Relaxed structures from a DFT study of the aqueous equilibrium [Ru(H2O)6]³⁺ + C4H5NO4²⁻ ⇌ [Ru(C4H5NO4)(H2O)3]⁺ + 3 H2O; ligand, in any protonation state: iminodiacetate

They can include metastable forms and fragments. Learned potentials proposed many of the starting structures.

A dissolved species (4 C, 11 H, 1 N, 7 O and 1 Ru atoms, charge +1, doublet), relaxed in B3LYP-D4 in a continuum of water:
24
pbc="F F F"
Ru -0.365 0.285 0.706
N 0.329 -0.146 -1.2
C -0.082 -1.541 -1.52
C -0.347 -2.363 -0.268
O -0.566 -1.679 0.829
O -0.403 -3.586 -0.304
C 1.8 0.089 -1.203
C 2.397 0.02 0.193
O 1.552 0.162 1.185
O 3.603 -0.107 0.369
H -0.088 0.473 -1.899
H 0.663 -2.041 -2.154
H -1.032 -1.499 -2.074
H 1.982 1.11 -1.572
H 2.314 -0.613 -1.873
O -2.384 0.443 0.187
O -0.176 2.364 0.56
O -0.99 0.623 2.735
H -2.945 0.987 0.767
H -2.602 0.688 -0.729
H -0.199 2.765 -0.326
H -0.759 2.897 1.128
H -1.454 -0.137 3.126
H -0.249 0.806 3.338

A dissolved species (4 C, 11 H, 1 N, 7 O and 1 Ru atoms, charge +1, doublet), relaxed in B3LYP-D4 in a continuum of water:
24
pbc="F F F"
Ru -0.337 -0.022 -0.762
N 0.73 0.061 1.012
C 0.238 -1.047 1.877
C -1.169 -1.488 1.501
O -1.568 -1.153 0.298
O -1.856 -2.16 2.26
C 0.555 1.426 1.581
C -0.688 2.118 1.044
O -1.181 1.628 -0.067
O -1.158 3.107 1.594
H 1.729 -0.087 0.853
H 0.892 -1.919 1.722
H 0.28 -0.773 2.94
H 0.533 1.401 2.679
H 1.415 2.038 1.27
O 0.986 1.147 -1.884
O 0.588 -1.748 -1.497
O -1.633 -0.051 -2.479
H 1.918 1.166 -1.606
H 0.982 1.023 -2.849
H 0.628 -1.849 -2.464
H 1.469 -1.972 -1.151
H -1.173 0.008 -3.334
H -2.179 -0.854 -2.536

A dissolved species (4 C, 11 H, 1 N, 7 O and 1 Ru atoms, charge +1, doublet), relaxed in B3LYP-D4 in a continuum of water:
24
pbc="F F F"
Ru -0.133 0.342 -0.748
N 0.044 -0.671 1.052
C -0.229 0.305 2.142
C 0.015 1.739 1.7
O 0.018 1.945 0.406
O 0.143 2.648 2.512
C 1.397 -1.291 1.09
C 2.372 -0.6 0.15
O 1.834 0.128 -0.798
O 3.583 -0.765 0.247
H -0.647 -1.422 1.125
H -1.295 0.234 2.405
H 0.36 0.077 3.04
H 1.8 -1.307 2.112
H 1.307 -2.331 0.742
O -0.129 1.533 -2.538
O -0.326 -1.357 -1.953
O -2.216 0.531 -0.705
H -0.19 1.023 -3.364
H -0.829 -1.256 -2.78
H -2.668 0.589 -1.564
H -0.638 -2.176 -1.532
H -0.854 2.18 -2.579
H -2.719 -0.1 -0.161

A dissolved species (4 C, 11 H, 1 N, 7 O and 1 Ru atoms, charge +1, doublet), relaxed in B3LYP-D4 in a continuum of water:
24
pbc="F F F"
Ru 0.791 -0.086 0.243
N -1.155 0.355 -0.322
C -1.269 0.085 -1.782
C -0.209 -0.889 -2.271
O 0.838 -1.032 -1.496
O -0.311 -1.458 -3.352
C -2.064 -0.453 0.538
C -1.371 -1.676 1.117
O -0.061 -1.641 1.125
O -2.008 -2.608 1.595
H -1.373 1.342 -0.168
H -1.098 1.03 -2.319
H -2.272 -0.28 -2.042
H -2.368 0.17 1.393
H -2.969 -0.75 -0.008
O 0.744 0.948 2.06
O 1.681 1.577 -0.663
O 2.76 -0.779 0.764
H 2.51 1.901 -0.269
H 3.485 -0.237 0.408
H 1.59 1.297 2.39
H 1.124 2.357 -0.829
H 2.92 -0.826 1.722
H 0.085 1.655 2.166

A dissolved species with 12 outer waters (4 C, 35 H, 1 N, 19 O and 1 Ru atoms, charge +1, doublet), relaxed in B3LYP-D4 in a continuum of water:
60
pbc="F F F"
Ru -0.479 -0.677 -0.35
N 0.223 -0.496 -2.305
C -0.201 -1.709 -3.062
C -0.652 -2.841 -2.153
O -0.936 -2.523 -0.926
O -0.784 -3.993 -2.576
C 1.691 -0.293 -2.216
C 2.276 -0.908 -0.955
O 1.42 -1.245 -0.031
O 3.491 -1.017 -0.796
H -0.185 0.318 -2.77
H 0.598 -2.059 -3.73
H -1.069 -1.443 -3.684
H 1.884 0.788 -2.158
H 2.211 -0.684 -3.102
O -2.398 -0.036 -0.766
O 0.034 1.218 0.228
O -1.088 -1.089 1.673
H -2.889 0.288 0.03
H -2.405 0.669 -1.479
H 0.03 1.918 -0.494
H -0.44 1.62 1.006
H -1.161 -2.076 1.784
H -0.362 -0.816 2.295
O -1.353 2.484 2.124
H -1.027 2.488 3.037
H -2.161 1.917 2.124
O 1.685 -3.036 2.085
H 0.775 -3.409 2.071
H 1.724 -2.498 1.266
O -3.245 0.571 1.728
H -2.614 -0.152 1.95
H -4.087 0.352 2.155
O -1.031 -3.78 1.928
H -1.18 -4.389 1.159
H -1.437 -4.212 2.694
O -1.296 -5.51 -0.201
H -1.178 -5.023 -1.049
H -2.163 -5.937 -0.276
O 3.41 0.495 1.841
H 3.548 -0.108 1.088
H 2.617 0.142 2.304
O 2.636 3.311 -1.798
H 3.045 4.162 -2.012
H 2.773 3.192 -0.823
O -0.065 3.146 -1.557
H 0.892 3.309 -1.755
H -0.349 3.835 -0.907
O 2.763 2.991 0.915
H 2.989 2.079 1.23
H 1.832 3.109 1.157
O -2.041 1.685 -2.714
H -2.747 2.228 -3.094
H -1.356 2.316 -2.382
O 1.128 -0.594 3.144
H 1.087 -0.497 4.108
H 1.399 -1.533 2.973
O -0.908 4.715 0.511
H -1.164 3.992 1.127
H -1.711 5.243 0.387
